Relaxed structures from a DFT study of gaseous VOF2; name: difluorooxovanadium

They can include metastable forms and fragments. An ion may have rearranged or come apart. Learned potentials proposed many of the starting structures.

The neutral form of VOF2 (2 F, 1 O and 1 V atoms, doublet), relaxed in ωB97X-D3(BJ):
4
pbc="F F F"
V -0.007 0.006 -0.022
O -0.347 0.707 -1.364
F -1.261 -0.076 1.205
F 1.614 -0.638 0.181

The cation of VOF2 (2 F, 1 O and 1 V atoms, charge +1, singlet), relaxed in ωB97X-D3(BJ):
4
pbc="F F F"
V -0.108 -0.306 -0.134
O -0.268 0.742 -1.206
F -1.142 0.049 1.13
F 1.518 -0.484 0.21

The anion of VOF2 (2 F, 1 O and 1 V atoms, charge -1, triplet), relaxed in ωB97X-D3(BJ):
4
pbc="F F F"
V -0.023 0.061 -0.096
O -0.346 0.923 -1.431
F -1.211 -0.128 1.337
F 1.581 -0.857 0.19
